Relaxed structures from a DFT study of interstitial H in amorphous InGaZnO4 (cooled at 270 K/ps)

They can include metastable forms and reference structures, such as a clean host or a free molecule. Learned potentials proposed many of the starting structures, and made any amorphous part.

A periodic cell (Ga24HIn24O96Zn24, charge +1), relaxed in r2SCAN:
169
Lattice="13.0094 0 0 0 13.0094 0 0 0 13.0094" pbc="T T T"
O 6.829 10.216 0.032
Ga 3.789 0.795 0.058
O 7.35 2.591 0.093
O 8.9 7.918 0.193
Ga 8.206 11.424 0.298
O 3.281 2.545 0.488
O 3.312 6.011 0.595
Zn 3.899 8.115 0.578
O 11.952 3.501 0.711
O 12.804 10.055 0.67
In 5.369 5.586 0.847
O 11.728 12.569 1.016
O 7.463 5.386 1.131
O 8.426 0.033 1.182
Zn 10.652 7.352 1.153
O 5.628 7.554 1.449
In 7.343 8.795 1.486
In 10.878 10.671 1.565
O 4.244 12.892 1.568
O 0.856 6.975 1.915
O 1.413 12.256 1.881
Ga 10.89 4.2 1.95
O 8.704 10.429 1.997
In 7.33 3.428 2.143
Zn 0.415 8.898 2.083
O 3.764 9.287 2.083
O 10.109 5.825 2.19
O 5.064 4.056 2.27
O 9.489 3.019 2.44
O 11.228 8.711 2.413
In 2.977 11.127 2.439
In 3.112 2.87 2.485
Zn 2.575 6.082 2.451
O 1.171 1.884 2.638
In 12.826 0.191 2.812
Zn 7.893 0.268 2.999
O 6.694 1.795 3.141
Zn 8.518 6.11 3.136
Ga 4.83 8.389 3.344
In 5.128 0.466 3.376
O 2.037 4.408 3.437
O 1.401 9.883 3.417
O 12.122 4.442 3.463
Zn 0.099 6.232 3.543
O 6.565 8.954 3.454
O 4.098 6.667 3.639
O 11.283 11.511 3.562
Ga 0.404 3.142 3.7
Zn 7.551 10.555 3.766
O 7.342 4.843 3.921
Zn 5.401 5.125 3.912
O 6.583 12.149 3.9
O 11.853 1.714 4.006
Ga 10.056 2.164 3.983
H 11.62 10.661 4.03
O 8.915 7.793 4.175
Ga 10.701 8.328 4.163
O 3.707 12.026 4.174
O 9.295 0.546 4.284
O 3.627 1.794 4.27
O 11.656 6.836 4.688
Ga 2.122 8.876 4.731
Zn 2.34 0.334 4.839
O 1.427 7.159 4.848
Ga 10.081 12.074 4.94
O 0.535 12.687 4.893
O 3.972 9.136 4.979
Zn 10.841 5.102 5.079
O 11.705 9.56 5.112
O 8.855 10.759 5.215
O 9.793 3.38 5.32
O 0.999 2.65 5.439
Zn 3.116 6.221 5.417
O 4.546 4.615 5.547
In 3.046 3.243 5.727
Zn 8.051 4.194 5.678
Zn 12.494 1.086 5.844
Ga 8.151 7.384 5.837
In 4.264 11.137 5.962
Zn 12.772 7.858 6.086
In 12.895 11.028 6.062
O 9.134 5.877 6.218
O 6.394 6.995 6.207
O 1.257 9.433 6.287
O 11.229 12.405 6.356
O 6.127 10.384 6.646
O 2.862 12.635 6.614
O 2.049 4.977 6.65
O 11.633 4.659 6.84
Ga 7.978 10.452 6.792
O 6.846 3.544 7.01
O 3.932 6.878 7.146
In 0.416 3.798 7.168
In 5.152 8.534 7.16
O 8.351 8.668 7.186
Zn 10.401 2.998 7.264
In 5.644 5.245 7.272
O 12.241 2.065 7.511
O 11.591 7.677 7.553
O 2.808 2.309 7.702
O 3.625 10.022 7.684
O 9.351 1.476 7.797
In 10.463 5.988 7.947
Zn 10.132 12.778 7.97
Ga 2.551 0.508 8.147
Ga 1.792 9.587 8.145
O 8.699 11.465 8.125
O 0.308 10.832 8.157
In 2.439 6.219 8.422
In 7.659 2.339 8.495
O 9.416 4.171 8.639
O 1.222 7.885 8.699
O 4.276 4.681 8.888
Ga 2.972 3.431 9.145
O 1.287 4.418 9.083
O 6.903 5.873 9.065
In 7.767 7.952 9.07
O 1.011 0.458 9.258
O 6.725 0.609 9.26
Zn 12.366 7.91 9.263
O 5.7 8.338 9.295
Zn 12.139 1.608 9.371
O 3.738 12.89 9.362
Zn 3.936 10.903 9.478
O 9.395 6.817 9.601
Ga 12.981 11.908 9.559
O 11.297 12.817 9.618
Ga 8.361 4.925 9.925
O 11.946 5.916 9.891
In 7.686 11.752 9.868
O 2.333 9.966 9.952
Ga 5.257 0.226 10.272
O 7.244 3.373 10.308
In 5.231 6.183 10.346
O 3.224 6.704 10.346
O 8.019 9.612 10.425
O 5.632 11.332 10.407
Ga 0.079 4.618 10.513
O 12.126 3.064 10.617
O 2.753 2.727 10.777
O 11.206 8.498 10.823
Ga 2.589 8.387 10.899
Zn 1.626 1.182 11.064
Ga 10.696 6.569 11.127
In 6.019 9.324 11.319
O 12.747 11.23 11.251
O 9.18 5.349 11.602
Zn 9.544 9.224 11.567
Ga 6.157 2.935 11.732
O 8.199 12.62 11.686
O 5.17 1.298 11.766
O 6.574 7.059 11.754
In 10.988 12.565 11.829
O 5.099 4.49 11.94
O 4.087 8.889 11.896
Zn 12.663 9.277 11.902
O 12.892 0.909 11.995
O 1.045 4.942 12.013
O 1.167 8.104 11.982
O 10.173 1.477 12.12
O 2.518 12.858 12.158
Ga 11.79 2.4 12.347
In 2.94 4.241 12.291
O 9.954 10.837 12.598
Ga 8.052 6.333 12.658
O 11.596 6.577 12.734
Ga 8.48 1.187 12.761
Zn 0.536 6.546 12.99
In 0.696 12.054 13.006

A periodic cell (Ga24HIn24O96Zn24, charge +1), relaxed in HSE06:
169
Lattice="13.0094 0 0 0 13.0094 0 0 0 13.0094" pbc="T T T"
O 6.834 10.215 0.013
In 0.696 12.059 0.02
Ga 3.788 0.801 0.075
O 7.354 2.574 0.08
O 8.875 7.91 0.199
Ga 8.205 11.428 0.287
O 3.271 2.545 0.511
O 3.323 5.994 0.583
Zn 3.958 8.144 0.576
O 11.916 3.504 0.696
O 12.789 10.06 0.666
In 5.357 5.564 0.853
O 11.746 12.565 1.036
O 7.436 5.342 1.083
O 8.437 0.03 1.169
Zn 10.623 7.344 1.154
O 5.653 7.531 1.422
In 7.33 8.807 1.464
In 10.873 10.678 1.562
O 4.235 12.901 1.585
O 0.855 6.97 1.913
O 1.409 12.229 1.9
Ga 10.884 4.195 1.959
O 8.704 10.427 1.974
In 7.337 3.428 2.13
Zn 0.405 8.893 2.068
O 3.824 9.322 2.075
O 10.094 5.815 2.195
O 5.048 4.053 2.276
Zn 2.584 6.083 2.431
O 11.211 8.719 2.407
In 3.107 2.87 2.503
O 9.489 3.023 2.462
In 2.987 11.126 2.454
O 1.176 1.871 2.661
In 12.838 0.184 2.83
Zn 7.897 0.292 2.984
O 6.678 1.802 3.109
Zn 8.536 6.114 3.186
In 5.131 0.467 3.377
O 2.022 4.411 3.41
Ga 4.832 8.399 3.356
O 6.571 8.945 3.427
O 1.434 9.848 3.385
O 12.121 4.428 3.467
Zn 0.115 6.22 3.546
O 4.106 6.674 3.631
O 11.268 11.51 3.565
Ga 0.413 3.14 3.707
Zn 7.545 10.554 3.754
O 7.344 4.833 3.912
Zn 5.397 5.109 3.914
O 6.589 12.157 3.862
O 11.858 1.704 4.012
Ga 10.066 2.166 3.996
H 11.599 10.668 4.032
O 8.925 7.796 4.207
Ga 10.709 8.33 4.158
O 3.717 12.021 4.184
O 9.294 0.554 4.283
O 3.632 1.798 4.277
O 11.667 6.843 4.676
Ga 2.116 8.87 4.732
Zn 2.35 0.32 4.856
O 1.435 7.156 4.865
Ga 10.067 12.079 4.939
O 0.535 12.676 4.918
O 3.963 9.137 4.973
Zn 10.862 5.102 5.094
O 11.691 9.572 5.112
O 8.831 10.779 5.222
O 9.803 3.372 5.338
O 1.014 2.663 5.447
Zn 3.124 6.212 5.416
O 4.548 4.603 5.556
Zn 8.058 4.191 5.678
Zn 12.493 1.089 5.849
In 3.064 3.224 5.757
Ga 8.162 7.389 5.864
In 4.256 11.121 5.966
Zn 12.763 7.861 6.09
In 12.865 11.027 6.077
O 9.141 5.877 6.215
O 6.408 6.992 6.237
O 1.247 9.46 6.269
O 11.21 12.405 6.358
O 6.114 10.374 6.633
O 2.906 12.649 6.628
O 2.068 4.957 6.662
Ga 7.963 10.457 6.796
O 11.649 4.68 6.853
O 6.852 3.552 7.024
O 3.945 6.876 7.143
In 0.417 3.812 7.161
In 5.16 8.528 7.175
O 8.338 8.678 7.202
Zn 10.393 3.006 7.286
In 5.643 5.244 7.279
O 12.242 2.086 7.509
O 11.567 7.678 7.548
O 2.839 2.306 7.72
O 3.62 10.008 7.673
O 9.344 1.488 7.851
In 10.457 5.992 7.948
Zn 10.117 12.78 7.981
Ga 1.787 9.575 8.129
O 8.665 11.481 8.127
Ga 2.569 0.51 8.159
O 0.313 10.836 8.155
In 2.451 6.225 8.411
In 7.628 2.321 8.495
O 9.43 4.199 8.64
O 1.207 7.867 8.629
O 4.275 4.686 8.891
O 1.287 4.426 9.075
O 6.897 5.872 9.074
In 7.771 7.951 9.081
Ga 2.965 3.443 9.151
O 1.018 0.456 9.254
O 6.696 0.605 9.257
Zn 12.362 7.889 9.251
O 5.72 8.352 9.282
Zn 12.142 1.604 9.365
O 3.724 12.88 9.391
Zn 3.926 10.895 9.47
O 9.399 6.832 9.593
Ga 12.99 11.909 9.558
O 11.309 12.81 9.62
Ga 8.356 4.921 9.918
O 11.947 5.915 9.903
O 2.33 9.938 9.931
In 7.667 11.755 9.869
Ga 5.247 0.216 10.288
O 7.244 3.364 10.299
In 5.231 6.174 10.348
O 3.245 6.734 10.311
O 8.019 9.619 10.418
O 5.627 11.325 10.399
Ga 0.084 4.617 10.512
O 12.141 3.06 10.619
O 2.737 2.739 10.78
O 11.209 8.503 10.82
Ga 2.603 8.389 10.908
Zn 1.627 1.172 11.069
Ga 10.692 6.574 11.124
In 6.027 9.324 11.304
O 12.772 11.246 11.256
Zn 9.554 9.249 11.549
O 9.163 5.372 11.585
Ga 6.16 2.934 11.729
O 6.573 7.071 11.719
O 8.154 12.618 11.681
O 5.157 1.302 11.768
In 11.025 12.566 11.834
O 5.093 4.481 11.935
O 4.099 8.904 11.887
Zn 12.671 9.284 11.896
O 12.885 0.907 12.006
O 1.06 4.946 12.001
O 1.168 8.101 11.963
O 10.175 1.45 12.111
O 2.506 12.867 12.191
Ga 11.778 2.398 12.34
In 2.936 4.222 12.309
Ga 8.028 6.335 12.648
O 9.961 10.864 12.586
Ga 8.478 1.171 12.745
O 11.584 6.595 12.731
Zn 0.527 6.546 12.98

A periodic cell (Ga24HIn24O96Zn24, charge +1), relaxed in r2SCAN:
169
Lattice="13.0094 0 0 0 13.0094 0 0 0 13.0094" pbc="T T T"
In 0.689 12.034 0.023
Ga 3.762 0.756 0.069
O 7.331 2.58 0.085
O 6.819 10.228 0.073
O 8.842 7.913 0.186
Ga 8.208 11.438 0.348
O 11.625 3.814 0.358
O 3.327 2.526 0.488
O 3.283 6.02 0.581
Zn 3.832 8.142 0.602
O 12.738 10.025 0.677
In 5.329 5.609 0.857
O 11.725 12.587 0.994
O 7.399 5.379 1.131
O 8.456 0.059 1.187
Zn 10.611 7.451 1.206
O 5.573 7.604 1.454
In 7.332 8.81 1.514
O 4.254 12.845 1.562
In 10.9 10.718 1.706
Ga 10.857 4.226 1.926
O 0.832 6.977 1.904
O 1.41 12.277 1.894
O 8.717 10.427 2.039
In 7.335 3.44 2.138
O 10.045 5.861 2.091
Zn 0.372 8.889 2.089
O 3.623 9.239 2.16
O 5.058 4.064 2.271
In 2.986 11.159 2.431
O 1.09 2.023 2.471
In 3.087 2.904 2.473
O 9.497 3.043 2.482
Zn 2.573 6.1 2.455
O 11.239 8.709 2.537
In 12.798 0.3 2.744
Zn 7.941 0.291 3.012
O 6.707 1.803 3.139
Zn 8.604 6.12 3.264
Ga 4.846 8.362 3.335
In 5.159 0.452 3.362
O 12.122 4.454 3.35
O 2.043 4.45 3.456
Zn 0.113 6.219 3.546
O 6.594 8.917 3.473
O 1.266 9.933 3.477
O 4.128 6.629 3.632
O 11.429 11.616 3.59
Ga 0.376 3.159 3.699
Zn 7.574 10.526 3.837
O 6.628 12.135 3.832
Zn 5.438 5.095 3.92
O 11.859 1.785 4.012
Ga 10.061 2.191 4.035
O 7.39 4.837 3.96
O 3.643 1.808 4.211
O 3.754 11.993 4.17
O 9.3 0.569 4.337
O 9.01 7.744 4.342
Ga 10.8 8.292 4.306
O 0.641 12.863 4.748
O 11.716 6.718 4.757
Ga 2.169 8.945 4.762
Zn 2.448 0.339 4.872
O 1.477 7.249 4.872
Ga 10.159 12.067 4.893
O 4.032 9.088 4.96
In 12.956 10.936 5.095
O 8.929 10.737 5.238
Zn 10.827 5.112 5.277
O 1.022 2.674 5.408
O 9.833 3.384 5.406
Zn 3.157 6.243 5.4
O 11.838 9.278 5.433
O 4.602 4.567 5.557
In 3.056 3.249 5.699
Zn 8.083 4.206 5.736
Zn 12.479 1.016 5.844
Ga 8.272 7.34 6.011
In 4.231 11.077 5.98
O 1.652 10.137 6.105
O 6.496 6.942 6.296
Zn 12.823 7.648 6.261
O 11.31 12.403 6.3
O 9.181 5.812 6.43
O 2.063 4.984 6.603
O 6.187 10.339 6.592
O 3.115 12.789 6.622
Ga 8.03 10.428 6.815
O 11.682 4.685 7.006
O 6.891 3.522 7.071
O 4.026 6.825 7.145
In 0.459 3.756 7.172
In 5.248 8.5 7.183
In 5.658 5.218 7.289
O 8.375 8.656 7.332
Zn 10.411 3.013 7.38
O 12.251 2.05 7.483
O 11.333 7.687 7.564
O 2.761 2.358 7.729
O 3.734 9.972 7.717
O 1.125 7.898 7.827
O 9.382 1.462 7.893
Ga 1.792 9.631 7.933
Zn 10.206 12.738 7.892
O 8.741 11.459 8.145
Ga 2.594 0.534 8.159
In 10.558 5.958 8.254
In 2.364 6.322 8.299
O 0.085 10.556 8.283
In 7.551 2.116 8.423
Zn 11.896 9.116 8.539
O 9.523 4.198 8.834
O 4.367 4.661 8.944
O 1.327 4.503 9.065
O 1.011 0.362 9.208
O 6.621 0.442 9.178
Ga 2.983 3.496 9.159
O 7.012 5.824 9.194
In 7.822 7.876 9.207
Zn 12.155 1.516 9.315
O 5.729 8.24 9.339
O 3.662 12.839 9.444
Zn 3.883 10.844 9.488
Ga 12.978 11.83 9.553
O 11.306 12.759 9.616
O 2.254 9.836 9.801
In 7.683 11.692 9.878
Ga 8.224 4.626 10.001
O 9.631 7.161 9.963
O 11.869 5.742 10.052
O 3.14 6.773 10.22
H 10.709 8.297 10.188
Ga 5.216 0.133 10.305
O 7.156 3.129 10.284
In 5.18 6.214 10.315
O 5.586 11.258 10.425
O 12.235 2.965 10.55
Ga 0.141 4.545 10.513
O 11.152 9.157 10.455
O 7.971 9.606 10.483
O 2.686 2.741 10.767
Ga 2.563 8.405 10.915
Zn 1.594 1.148 11.044
Ga 10.62 6.18 11.293
O 12.791 11.25 11.29
In 5.992 9.313 11.368
O 9.024 5.208 11.639
Zn 9.457 9.255 11.695
O 8.115 12.604 11.698
O 5.136 1.235 11.774
Ga 6.074 2.878 11.773
O 6.481 7.053 11.802
In 11.012 12.535 11.842
O 5.072 4.472 11.937
O 4.037 8.916 11.914
Zn 12.602 9.254 11.867
O 1.028 4.951 12.05
O 1.15 8.143 11.999
O 12.902 0.93 12.055
O 10.156 1.444 12.068
O 2.497 12.835 12.158
Ga 11.756 2.404 12.282
In 2.919 4.211 12.315
O 11.545 7.071 12.59
Ga 8.464 1.174 12.731
Ga 7.971 6.332 12.674
O 9.947 10.855 12.674
Zn 0.507 6.581 12.967

A periodic cell (Ga24HIn24O96Zn24, charge +1), relaxed in HSE06:
169
Lattice="13.0094 0 0 0 13.0094 0 0 0 13.0094" pbc="T T T"
In 0.689 12.047 0.038
Ga 3.761 0.774 0.085
O 7.337 2.574 0.072
O 6.826 10.229 0.052
O 8.822 7.909 0.189
Ga 8.205 11.447 0.339
O 11.622 3.78 0.382
O 3.308 2.535 0.509
O 3.293 6.013 0.572
Zn 3.873 8.158 0.591
O 12.725 10.032 0.677
In 5.319 5.594 0.865
O 11.738 12.587 1.01
O 7.378 5.349 1.094
O 8.447 0.063 1.175
Zn 10.592 7.436 1.204
O 5.591 7.588 1.435
In 7.322 8.826 1.494
O 4.243 12.863 1.579
In 10.897 10.725 1.702
Ga 10.855 4.218 1.938
O 0.829 6.977 1.9
O 1.401 12.239 1.91
O 8.716 10.433 2.018
In 7.343 3.44 2.128
O 10.036 5.849 2.101
Zn 0.36 8.886 2.082
O 3.659 9.268 2.141
O 5.045 4.063 2.273
Zn 2.579 6.105 2.439
In 3.001 11.167 2.439
O 1.102 2 2.5
In 3.08 2.908 2.491
O 9.494 3.046 2.501
O 11.22 8.713 2.526
In 12.807 0.292 2.759
Zn 7.938 0.313 3.004
O 6.69 1.813 3.111
Zn 8.609 6.12 3.289
Ga 4.846 8.37 3.329
In 5.158 0.46 3.365
O 12.123 4.435 3.357
O 2.027 4.456 3.429
O 6.592 8.929 3.44
Zn 0.127 6.195 3.545
O 1.276 9.91 3.474
O 4.138 6.637 3.621
O 11.424 11.609 3.592
Ga 0.379 3.146 3.708
Zn 7.567 10.54 3.824
O 6.624 12.152 3.82
Zn 5.434 5.08 3.92
O 11.866 1.775 4.02
Ga 10.071 2.19 4.045
O 7.39 4.829 3.952
O 3.643 1.811 4.221
O 3.76 11.993 4.176
O 9.311 0.567 4.318
Ga 10.803 8.284 4.293
O 9.014 7.739 4.362
O 11.724 6.72 4.743
Ga 2.172 8.932 4.767
O 0.635 12.845 4.761
Zn 2.448 0.327 4.886
O 1.49 7.237 4.868
O 4.027 9.097 4.943
Ga 10.155 12.066 4.897
In 12.969 10.91 5.048
O 8.907 10.756 5.243
Zn 10.835 5.119 5.296
O 1.041 2.682 5.417
O 9.839 3.377 5.418
Zn 3.161 6.229 5.393
O 11.831 9.283 5.415
O 4.598 4.557 5.561
In 3.072 3.228 5.729
Zn 8.088 4.202 5.736
Zn 12.46 0.998 5.857
Ga 8.28 7.34 6.031
In 4.235 11.066 5.975
O 1.63 10.114 6.102
O 6.507 6.94 6.325
Zn 12.816 7.658 6.258
O 11.274 12.421 6.311
O 9.189 5.812 6.429
O 2.082 4.961 6.617
O 6.178 10.325 6.587
O 3.124 12.772 6.633
Ga 8.019 10.43 6.817
O 11.7 4.706 7.013
O 6.889 3.53 7.082
O 4.032 6.824 7.137
In 0.458 3.764 7.161
In 5.251 8.494 7.195
In 5.652 5.218 7.287
O 8.369 8.662 7.343
Zn 10.4 3.023 7.397
O 12.25 2.07 7.484
O 11.338 7.697 7.572
O 2.807 2.346 7.742
O 3.73 9.962 7.697
O 1.139 7.881 7.814
O 9.357 1.482 7.928
Ga 1.785 9.617 7.928
Zn 10.178 12.755 7.908
Ga 2.611 0.529 8.166
O 8.706 11.471 8.15
In 10.579 5.97 8.259
In 2.376 6.319 8.287
O 0.091 10.547 8.309
In 7.518 2.111 8.424
Zn 11.871 9.132 8.554
O 9.537 4.231 8.836
O 4.371 4.666 8.941
O 1.328 4.499 9.056
O 1.021 0.363 9.207
O 6.601 0.448 9.187
Ga 2.985 3.504 9.159
O 7.011 5.832 9.197
In 7.825 7.876 9.212
Zn 12.166 1.517 9.313
O 5.741 8.243 9.328
Zn 3.886 10.84 9.468
O 3.661 12.831 9.458
Ga 12.985 11.838 9.556
O 11.317 12.76 9.622
O 2.269 9.818 9.785
In 7.665 11.696 9.882
Ga 8.223 4.633 9.989
O 9.637 7.174 9.955
O 11.867 5.731 10.059
O 3.156 6.78 10.194
H 10.706 8.303 10.207
Ga 5.208 0.128 10.322
O 7.157 3.138 10.275
In 5.184 6.218 10.307
O 5.586 11.256 10.419
Ga 0.148 4.543 10.51
O 11.146 9.159 10.471
O 7.965 9.61 10.476
O 12.25 2.96 10.561
O 2.682 2.756 10.767
Ga 2.57 8.398 10.906
Zn 1.597 1.15 11.051
Ga 10.612 6.185 11.284
O 12.81 11.268 11.298
In 5.994 9.314 11.354
O 9.012 5.228 11.623
Zn 9.444 9.272 11.698
O 8.081 12.607 11.692
O 5.126 1.245 11.778
Ga 6.08 2.884 11.769
O 6.482 7.064 11.773
In 11.039 12.538 11.848
O 5.068 4.467 11.938
O 4.047 8.913 11.895
Zn 12.62 9.273 11.866
O 1.043 4.953 12.037
O 1.151 8.141 11.978
O 12.896 0.926 12.06
O 10.158 1.422 12.067
O 2.49 12.855 12.188
Ga 11.748 2.397 12.281
In 2.92 4.204 12.322
O 11.532 7.051 12.593
Ga 8.461 1.166 12.718
Ga 7.951 6.335 12.663
O 9.947 10.881 12.665
Zn 0.503 6.584 12.955

A periodic cell (Ga24HIn24O96Zn24, charge -1), relaxed in r2SCAN:
169
Lattice="13.0094 0 0 0 13.0094 0 0 0 13.0094" pbc="T T T"
In 0.693 12.002 0.028
Ga 3.817 0.691 0.07
O 7.297 2.512 0.054
Zn 0.839 6.554 0.052
O 6.95 10.018 0.133
Ga 8.237 11.343 0.38
O 3.336 2.424 0.515
O 11.873 3.56 0.589
Zn 4.169 8.746 0.629
O 3.145 5.663 0.695
In 5.24 5.678 0.801
O 12.816 10.066 0.769
O 7.32 5.333 1.001
O 11.729 12.602 1.002
Zn 10.719 7.355 1.099
O 8.369 0.013 1.163
O 5.435 7.623 1.548
In 7.539 8.532 1.581
O 4.304 12.82 1.593
In 10.935 10.713 1.721
Ga 10.879 4.189 1.929
O 1.415 12.361 1.887
O 10.088 5.816 2.029
O 0.944 7.005 2.045
In 7.296 3.45 2.063
Zn 0.436 8.888 2.139
O 8.774 10.467 2.082
O 5.043 4.111 2.277
O 3.76 9.444 2.296
O 9.478 3.016 2.428
O 1.119 2.061 2.518
In 3.099 2.979 2.46
Zn 2.646 6.106 2.542
O 11.239 8.682 2.491
In 2.945 11.271 2.547
Zn 8.316 6.233 2.645
In 12.8 0.335 2.744
Zn 7.917 0.335 2.986
O 6.708 1.855 3.143
In 5.144 0.527 3.394
O 12.113 4.47 3.42
Ga 4.896 8.401 3.422
O 1.302 9.968 3.539
O 2.074 4.446 3.601
Zn 0.105 6.241 3.6
O 6.665 8.951 3.587
O 11.468 11.612 3.596
Ga 0.369 3.174 3.734
O 4.117 6.693 3.742
Zn 7.537 10.668 3.705
O 7.402 4.942 3.827
Zn 5.449 5.138 3.928
O 6.611 12.244 3.936
O 11.851 1.789 4.015
Ga 10.044 2.181 3.982
H 8.234 8.431 4.07
O 3.636 1.869 4.224
O 9.319 0.545 4.271
Ga 10.846 8.337 4.262
O 3.769 12.075 4.254
O 8.977 7.899 4.462
O 11.644 6.742 4.735
O 0.663 12.882 4.75
Zn 2.449 0.424 4.933
Ga 2.166 8.984 4.853
Ga 10.163 12.057 4.865
O 1.428 7.307 5.008
O 4.033 9.127 5.048
Zn 10.806 5.082 5.195
O 8.9 10.757 5.178
In 12.945 10.976 5.171
O 9.782 3.365 5.342
O 0.982 2.665 5.447
O 11.845 9.292 5.426
Zn 3.143 6.301 5.483
In 2.991 3.355 5.644
Zn 8.033 4.227 5.585
O 4.578 4.628 5.567
Zn 12.495 1.033 5.849
Ga 8.232 7.273 6.091
In 4.234 11.124 6.051
O 1.618 10.156 6.196
O 6.448 6.952 6.295
Zn 12.795 7.666 6.304
O 11.344 12.379 6.264
O 9.177 5.775 6.365
O 2.017 5.016 6.652
O 6.171 10.378 6.657
O 3.087 12.806 6.665
Ga 8.024 10.434 6.761
O 6.857 3.517 6.938
O 11.649 4.598 6.939
In 0.448 3.734 7.234
O 3.997 6.864 7.208
In 5.223 8.529 7.217
Zn 10.408 2.927 7.274
In 5.643 5.199 7.318
O 8.362 8.669 7.297
O 12.263 2.001 7.532
O 11.34 7.587 7.572
O 9.37 1.372 7.734
O 2.657 2.369 7.731
O 3.714 10.002 7.782
Zn 10.249 12.696 7.872
O 1.096 7.895 7.991
Ga 1.761 9.636 8.024
O 8.778 11.434 8.087
Ga 2.568 0.548 8.197
In 10.527 5.827 8.223
In 7.651 2.236 8.371
In 2.366 6.311 8.39
O 13.007 10.41 8.382
O 9.36 4.025 8.679
Zn 11.994 8.778 8.827
O 4.232 4.702 8.934
O 6.695 0.51 9.139
O 1.263 4.503 9.123
O 6.893 5.802 9.106
O 0.995 0.269 9.229
Ga 2.909 3.48 9.175
In 7.82 7.873 9.153
O 5.763 8.289 9.347
Zn 12.172 1.488 9.378
O 3.691 12.884 9.459
Zn 3.906 10.878 9.557
Ga 12.937 11.738 9.587
O 11.291 12.726 9.625
O 9.395 6.764 9.783
In 7.722 11.746 9.801
O 2.252 9.903 9.877
Ga 8.25 4.705 9.964
O 11.834 5.847 10.03
O 7.045 3.19 10.164
Ga 5.285 0.186 10.255
In 5.186 6.185 10.341
O 3.19 6.865 10.275
O 8.067 9.648 10.378
O 5.655 11.305 10.406
O 12.166 2.991 10.571
Ga 0.023 4.611 10.562
O 2.691 2.637 10.748
O 11.309 8.745 10.652
Zn 1.634 1.037 11.04
Ga 2.658 8.491 10.991
Ga 10.817 6.913 11.168
In 6.149 9.322 11.319
O 12.746 11.188 11.334
Zn 9.618 9.349 11.491
O 8.85 4.912 11.647
Ga 6.106 2.909 11.711
O 8.168 12.534 11.678
O 5.159 1.232 11.759
O 6.47 7.074 11.833
O 5.036 4.467 11.904
O 4.165 9.139 11.86
In 11.007 12.516 11.859
O 12.903 0.885 11.993
O 1.063 4.939 12.003
Zn 12.701 9.119 12.044
O 10.15 1.418 12.09
O 2.533 12.754 12.182
Ga 11.76 2.365 12.297
In 2.892 4.064 12.318
O 1.432 8.264 12.275
Ga 8.055 6.258 12.521
O 9.398 7.591 12.476
Ga 8.438 1.121 12.705
O 11.962 7.063 12.686
O 9.983 10.822 12.689
